Relaxed structures from a DFT study of the reaction OMe* → H2C=O* + H* (ligand's decomposition on a metal; following MeOH → OMe* + H) on bare Ru(0001)

They can include metastable forms and reference structures, such as a clean host or a free molecule. Learned potentials proposed many of the starting structures, and made any amorphous part.

A slab (CH3ORu64), relaxed in r2SCAN+rVV10 with the first 32 atoms held:
69
Lattice="10.788 0 0 -5.394 9.3427 0 0 0 22.5" pbc="T T F"
Ru 0 1.557 6
Ru 2.697 1.557 6
Ru 5.394 1.557 6
Ru 8.091 1.557 6
Ru -1.348 3.893 6
Ru 1.349 3.893 6
Ru 4.046 3.893 6
Ru 6.743 3.893 6
Ru -2.697 6.229 6
Ru 0 6.229 6
Ru 2.697 6.229 6
Ru 5.394 6.229 6
Ru -4.045 8.564 6
Ru -1.348 8.564 6
Ru 1.349 8.564 6
Ru 4.046 8.564 6
Ru 1.349 0.779 8.126
Ru 4.045 0.779 8.126
Ru 6.743 0.779 8.126
Ru 9.44 0.779 8.126
Ru 0 3.114 8.126
Ru 2.697 3.114 8.126
Ru 5.394 3.114 8.126
Ru 8.091 3.114 8.126
Ru -1.348 5.45 8.126
Ru 1.349 5.45 8.126
Ru 4.046 5.45 8.126
Ru 6.743 5.45 8.126
Ru -2.697 7.786 8.126
Ru 0 7.786 8.126
Ru 2.697 7.786 8.126
Ru 5.394 7.786 8.126
Ru -1.357 3.89 10.241
Ru 1.353 3.891 10.242
Ru -0.002 6.236 10.241
Ru -0.002 1.551 10.262
Ru 2.692 1.56 10.254
Ru 5.391 1.559 10.251
Ru 8.092 1.559 10.254
Ru 4.041 3.896 10.254
Ru 6.743 3.896 10.254
Ru -2.707 6.234 10.263
Ru 2.701 6.234 10.262
Ru 5.392 6.225 10.256
Ru -4.044 8.568 10.257
Ru -1.351 8.562 10.254
Ru 1.347 8.562 10.254
Ru 4.04 8.567 10.256
Ru 1.35 0.772 12.303
Ru 4.044 0.782 12.305
Ru 6.737 0.782 12.304
Ru 9.432 0.772 12.303
Ru -0.004 3.14 12.319
Ru 2.73 3.095 12.301
Ru 5.391 3.114 12.305
Ru 8.053 3.096 12.301
Ru -1.332 5.44 12.317
Ru 1.325 5.441 12.32
Ru 4.052 5.452 12.303
Ru 6.729 5.452 12.304
Ru -2.705 7.796 12.304
Ru -0.003 7.827 12.302
Ru 2.699 7.795 12.304
Ru 5.392 7.786 12.306
O 0 4.669 13.839
C 0.002 4.657 15.264
H -0.893 4.139 15.616
H 0.896 4.137 15.614
H 0.003 5.687 15.629

A slab (CH3ORu64), relaxed in r2SCAN+rVV10 with the first 32 atoms held:
69
Lattice="10.788 0 0 -5.394 9.3427 0 0 0 22.5" pbc="T T F"
Ru 0 1.557 6
Ru 2.697 1.557 6
Ru 5.394 1.557 6
Ru 8.091 1.557 6
Ru -1.348 3.893 6
Ru 1.349 3.893 6
Ru 4.046 3.893 6
Ru 6.743 3.893 6
Ru -2.697 6.229 6
Ru 0 6.229 6
Ru 2.697 6.229 6
Ru 5.394 6.229 6
Ru -4.045 8.564 6
Ru -1.348 8.564 6
Ru 1.349 8.564 6
Ru 4.046 8.564 6
Ru 1.349 0.779 8.126
Ru 4.045 0.779 8.126
Ru 6.743 0.779 8.126
Ru 9.44 0.779 8.126
Ru 0 3.114 8.126
Ru 2.697 3.114 8.126
Ru 5.394 3.114 8.126
Ru 8.091 3.114 8.126
Ru -1.348 5.45 8.126
Ru 1.349 5.45 8.126
Ru 4.046 5.45 8.126
Ru 6.743 5.45 8.126
Ru -2.697 7.786 8.126
Ru 0 7.786 8.126
Ru 2.697 7.786 8.126
Ru 5.394 7.786 8.126
Ru 1.347 3.893 10.217
Ru -2.703 6.232 10.25
Ru 5.398 6.234 10.25
Ru -0.011 1.562 10.26
Ru 2.704 1.563 10.26
Ru 5.394 1.557 10.252
Ru 8.087 1.557 10.252
Ru -1.352 3.885 10.261
Ru 4.044 3.884 10.26
Ru 6.74 3.895 10.255
Ru 0.005 6.235 10.261
Ru 2.687 6.235 10.26
Ru -4.049 8.559 10.25
Ru -1.351 8.565 10.255
Ru 1.346 8.568 10.252
Ru 4.044 8.565 10.256
Ru 1.345 0.736 12.291
Ru 4.043 0.78 12.302
Ru 6.74 0.78 12.309
Ru 9.434 0.782 12.303
Ru -0.012 3.11 12.333
Ru 2.703 3.111 12.335
Ru 5.391 3.115 12.302
Ru 8.087 3.115 12.305
Ru 6.74 5.445 12.304
Ru -1.389 5.473 12.293
Ru 1.346 5.462 12.333
Ru 4.08 5.475 12.291
Ru -2.695 7.79 12.304
Ru -0.003 7.79 12.304
Ru 2.692 7.789 12.303
Ru 5.386 7.79 12.304
O 1.345 3.895 13.792
C 1.35 3.893 15.222
H 1.348 2.858 15.57
H 0.458 4.411 15.577
H 2.248 4.406 15.569

A slab (CH3ORu64), relaxed in r2SCAN+rVV10 with the first 32 atoms held:
69
Lattice="10.788 0 0 -5.394 9.3427 0 0 0 22.5" pbc="T T F"
Ru 0 1.557 6
Ru 2.697 1.557 6
Ru 5.394 1.557 6
Ru 8.091 1.557 6
Ru -1.348 3.893 6
Ru 1.348 3.893 6
Ru 4.045 3.893 6
Ru 6.743 3.893 6
Ru -2.697 6.228 6
Ru 0 6.228 6
Ru 2.697 6.228 6
Ru 5.394 6.228 6
Ru -4.045 8.564 6
Ru -1.348 8.564 6
Ru 1.348 8.564 6
Ru 4.045 8.564 6
Ru 1.348 0.779 8.126
Ru 4.045 0.779 8.126
Ru 6.743 0.779 8.126
Ru 9.44 0.779 8.126
Ru 0 3.114 8.126
Ru 2.697 3.114 8.126
Ru 5.394 3.114 8.126
Ru 8.091 3.114 8.126
Ru -1.348 5.45 8.126
Ru 1.348 5.45 8.126
Ru 4.045 5.45 8.126
Ru 6.743 5.45 8.126
Ru -2.697 7.786 8.126
Ru 0 7.786 8.126
Ru 2.697 7.786 8.126
Ru 5.394 7.786 8.126
Ru 1.346 3.894 10.217
Ru -0.011 1.563 10.261
Ru 2.704 1.562 10.261
Ru 5.394 1.557 10.252
Ru 8.087 1.557 10.252
Ru -1.352 3.885 10.261
Ru 4.045 3.884 10.261
Ru 6.74 3.895 10.255
Ru -2.703 6.233 10.251
Ru 0.005 6.235 10.261
Ru 2.687 6.236 10.261
Ru 5.397 6.233 10.25
Ru -4.048 8.56 10.25
Ru -1.351 8.566 10.255
Ru 1.347 8.568 10.252
Ru 4.043 8.566 10.256
Ru 1.345 0.737 12.292
Ru 4.043 0.781 12.303
Ru 6.739 0.781 12.308
Ru 9.433 0.783 12.303
Ru -0.012 3.11 12.334
Ru 2.703 3.111 12.335
Ru 5.393 3.115 12.303
Ru 8.086 3.114 12.304
Ru 6.738 5.447 12.304
Ru -1.389 5.474 12.292
Ru 1.346 5.463 12.334
Ru 4.08 5.475 12.292
Ru -2.695 7.791 12.304
Ru -0.003 7.789 12.303
Ru 2.692 7.789 12.304
Ru 5.386 7.789 12.304
O 1.345 3.895 13.794
C 1.345 3.895 15.225
H 1.353 2.862 15.575
H 0.446 4.405 15.574
H 2.236 4.419 15.575

A slab (CH3ORu64), relaxed in r2SCAN+rVV10 with the first 32 atoms held:
69
Lattice="10.788 0 0 -5.394 9.3427 0 0 0 22.5" pbc="T T F"
Ru 0 1.557 6
Ru 2.697 1.557 6
Ru 5.394 1.557 6
Ru 8.091 1.557 6
Ru -1.348 3.893 6
Ru 1.348 3.893 6
Ru 4.045 3.893 6
Ru 6.743 3.893 6
Ru -2.697 6.228 6
Ru 0 6.228 6
Ru 2.697 6.228 6
Ru 5.394 6.228 6
Ru -4.045 8.564 6
Ru -1.348 8.564 6
Ru 1.348 8.564 6
Ru 4.045 8.564 6
Ru 1.348 0.779 8.126
Ru 4.045 0.779 8.126
Ru 6.743 0.779 8.126
Ru 9.44 0.779 8.126
Ru 0 3.114 8.126
Ru 2.697 3.114 8.126
Ru 5.394 3.114 8.126
Ru 8.091 3.114 8.126
Ru -1.348 5.45 8.126
Ru 1.348 5.45 8.126
Ru 4.045 5.45 8.126
Ru 6.743 5.45 8.126
Ru -2.697 7.786 8.126
Ru 0 7.786 8.126
Ru 2.697 7.786 8.126
Ru 5.394 7.786 8.126
Ru 2.697 1.56 10.247
Ru 5.39 1.56 10.25
Ru 1.35 3.892 10.233
Ru 4.043 3.891 10.246
Ru 6.743 3.899 10.246
Ru -1.353 8.561 10.246
Ru -0.006 1.56 10.254
Ru 8.091 1.559 10.25
Ru -1.352 3.885 10.261
Ru -2.705 6.233 10.261
Ru 0.005 6.236 10.261
Ru 2.691 6.232 10.253
Ru 5.396 6.236 10.253
Ru -4.051 8.559 10.253
Ru 1.347 8.564 10.25
Ru 4.038 8.569 10.256
Ru 1.333 0.743 12.292
Ru 4.051 0.751 12.312
Ru 6.745 0.778 12.304
Ru 9.436 0.787 12.3
Ru -0.013 3.15 12.343
Ru 5.423 3.123 12.312
Ru 8.065 3.106 12.299
Ru 1.311 5.443 12.343
Ru -1.392 5.476 12.286
Ru 4.068 5.483 12.292
Ru 6.722 5.454 12.301
Ru -2.709 7.802 12.301
Ru -0.007 7.811 12.299
Ru 2.69 7.784 12.301
Ru 5.38 7.793 12.303
Ru 2.709 3.107 12.403
H 4.04 2.34 13.39
O 0.721 4.255 14.001
C 1.903 3.572 14.311
H 1.691 2.648 14.859
H 2.599 4.217 14.859

A slab (CH3ORu64), relaxed in r2SCAN+rVV10 with the first 32 atoms held:
69
Lattice="10.788 0 0 -5.394 9.3427 0 0 0 22.5" pbc="T T F"
Ru 0 1.557 6
Ru 2.697 1.557 6
Ru 5.394 1.557 6
Ru 8.091 1.557 6
Ru -1.348 3.893 6
Ru 1.348 3.893 6
Ru 4.045 3.893 6
Ru 6.743 3.893 6
Ru -2.697 6.228 6
Ru 0 6.228 6
Ru 2.697 6.228 6
Ru 5.394 6.228 6
Ru -4.045 8.564 6
Ru -1.348 8.564 6
Ru 1.348 8.564 6
Ru 4.045 8.564 6
Ru 1.348 0.779 8.126
Ru 4.045 0.779 8.126
Ru 6.743 0.779 8.126
Ru 9.44 0.779 8.126
Ru 0 3.114 8.126
Ru 2.697 3.114 8.126
Ru 5.394 3.114 8.126
Ru 8.091 3.114 8.126
Ru -1.348 5.45 8.126
Ru 1.348 5.45 8.126
Ru 4.045 5.45 8.126
Ru 6.743 5.45 8.126
Ru -2.697 7.786 8.126
Ru 0 7.786 8.126
Ru 2.697 7.786 8.126
Ru 5.394 7.786 8.126
Ru -0.004 1.56 10.247
Ru -1.35 3.892 10.247
Ru 1.343 3.891 10.233
Ru 6.738 3.899 10.246
Ru 4.045 8.561 10.247
Ru 2.699 1.56 10.254
Ru 5.39 1.559 10.25
Ru 8.091 1.56 10.25
Ru 4.045 3.884 10.26
Ru -2.703 6.235 10.253
Ru 0.001 6.233 10.254
Ru 2.687 6.237 10.26
Ru 5.398 6.234 10.261
Ru -4.046 8.559 10.252
Ru -1.346 8.569 10.255
Ru 1.346 8.563 10.25
Ru 1.36 0.743 12.292
Ru 4.042 0.785 12.3
Ru 6.733 0.778 12.304
Ru 9.425 0.753 12.312
Ru 5.414 3.107 12.299
Ru 8.056 3.122 12.313
Ru 2.701 3.151 12.343
Ru 1.382 5.442 12.341
Ru -1.377 5.483 12.292
Ru 4.084 5.476 12.285
Ru 6.756 5.454 12.301
Ru -2.69 7.794 12.304
Ru 0 7.786 12.3
Ru 2.698 7.809 12.299
Ru 5.401 7.802 12.301
Ru -0.021 3.106 12.402
H -1.345 2.339 13.394
O 1.971 4.256 14.002
C 0.786 3.579 14.309
H 0.99 2.654 14.859
H 0.09 4.228 14.853

A slab (CH3ORu64), relaxed in r2SCAN+rVV10 with the first 32 atoms held:
69
Lattice="10.788 0 0 -5.394 9.3427 0 0 0 22.5" pbc="T T F"
Ru 0 1.557 6
Ru 2.697 1.557 6
Ru 5.394 1.557 6
Ru 8.091 1.557 6
Ru -1.348 3.893 6
Ru 1.348 3.893 6
Ru 4.045 3.893 6
Ru 6.743 3.893 6
Ru -2.697 6.228 6
Ru 0 6.228 6
Ru 2.697 6.228 6
Ru 5.394 6.228 6
Ru -4.045 8.564 6
Ru -1.348 8.564 6
Ru 1.348 8.564 6
Ru 4.045 8.564 6
Ru 1.348 0.779 8.126
Ru 4.045 0.779 8.126
Ru 6.743 0.779 8.126
Ru 9.44 0.779 8.126
Ru 0 3.114 8.126
Ru 2.697 3.114 8.126
Ru 5.394 3.114 8.126
Ru 8.091 3.114 8.126
Ru -1.348 5.45 8.126
Ru 1.348 5.45 8.126
Ru 4.045 5.45 8.126
Ru 6.743 5.45 8.126
Ru -2.697 7.786 8.126
Ru 0 7.786 8.126
Ru 2.697 7.786 8.126
Ru 5.394 7.786 8.126
Ru 2.693 1.555 10.25
Ru 1.347 3.892 10.235
Ru -4.047 8.544 10.221
Ru -1.355 8.568 10.248
Ru 1.346 8.569 10.248
Ru 4.048 8.567 10.248
Ru 0.001 1.556 10.25
Ru 5.393 1.562 10.259
Ru 8.089 1.562 10.259
Ru -1.358 3.894 10.256
Ru 4.051 3.894 10.256
Ru 6.74 3.89 10.258
Ru -2.693 6.227 10.251
Ru -0.003 6.228 10.253
Ru 2.696 6.229 10.253
Ru 5.385 6.227 10.251
Ru 4.078 0.775 12.297
Ru 6.74 0.773 12.309
Ru 9.402 0.776 12.298
Ru 0.042 3.13 12.338
Ru 2.648 3.13 12.338
Ru 5.396 3.117 12.302
Ru 8.083 3.116 12.302
Ru 6.739 5.441 12.3
Ru -1.365 5.478 12.296
Ru 1.345 5.495 12.288
Ru 4.056 5.476 12.296
Ru -2.668 7.759 12.318
Ru -0.014 7.803 12.299
Ru 2.704 7.804 12.298
Ru 5.36 7.758 12.318
Ru 1.346 0.798 12.393
H -4.048 8.583 13.35
O 1.346 3.024 14.033
C 1.346 1.657 14.336
H 0.44 1.371 14.879
H 2.253 1.372 14.879

A slab (CH3ORu64), relaxed in r2SCAN+rVV10 with the first 32 atoms held:
69
Lattice="10.788 0 0 -5.394 9.3427 0 0 0 22.5" pbc="T T F"
Ru 0 1.557 6
Ru 2.697 1.557 6
Ru 5.394 1.557 6
Ru 8.091 1.557 6
Ru -1.348 3.893 6
Ru 1.348 3.893 6
Ru 4.045 3.893 6
Ru 6.743 3.893 6
Ru -2.697 6.228 6
Ru 0 6.228 6
Ru 2.697 6.228 6
Ru 5.394 6.228 6
Ru -4.045 8.564 6
Ru -1.348 8.564 6
Ru 1.348 8.564 6
Ru 4.045 8.564 6
Ru 1.348 0.779 8.126
Ru 4.045 0.779 8.126
Ru 6.743 0.779 8.126
Ru 9.44 0.779 8.126
Ru 0 3.114 8.126
Ru 2.697 3.114 8.126
Ru 5.394 3.114 8.126
Ru 8.091 3.114 8.126
Ru -1.348 5.45 8.126
Ru 1.348 5.45 8.126
Ru 4.045 5.45 8.126
Ru 6.743 5.45 8.126
Ru -2.697 7.786 8.126
Ru 0 7.786 8.126
Ru 2.697 7.786 8.126
Ru 5.394 7.786 8.126
Ru -0.004 1.56 10.247
Ru 8.091 1.56 10.25
Ru -1.35 3.892 10.247
Ru 1.343 3.891 10.233
Ru 6.738 3.899 10.246
Ru 4.045 8.561 10.247
Ru 2.699 1.56 10.253
Ru 5.39 1.559 10.25
Ru 4.045 3.884 10.26
Ru -2.703 6.235 10.253
Ru 0.001 6.233 10.254
Ru 2.687 6.237 10.26
Ru 5.398 6.234 10.261
Ru -4.046 8.559 10.252
Ru -1.346 8.569 10.255
Ru 1.346 8.563 10.25
Ru 1.359 0.742 12.291
Ru 4.041 0.786 12.3
Ru 6.733 0.778 12.304
Ru 9.425 0.753 12.313
Ru 5.413 3.107 12.298
Ru 8.056 3.122 12.313
Ru 2.702 3.151 12.343
Ru 1.382 5.443 12.341
Ru -1.378 5.483 12.292
Ru 4.083 5.476 12.284
Ru 6.757 5.454 12.302
Ru -2.69 7.794 12.304
Ru 0.001 7.785 12.3
Ru 2.697 7.809 12.299
Ru 5.402 7.803 12.301
Ru -0.021 3.106 12.402
H -1.346 2.339 13.393
O 1.971 4.256 14.002
C 0.785 3.58 14.308
H 0.988 2.655 14.858
H 0.09 4.23 14.852
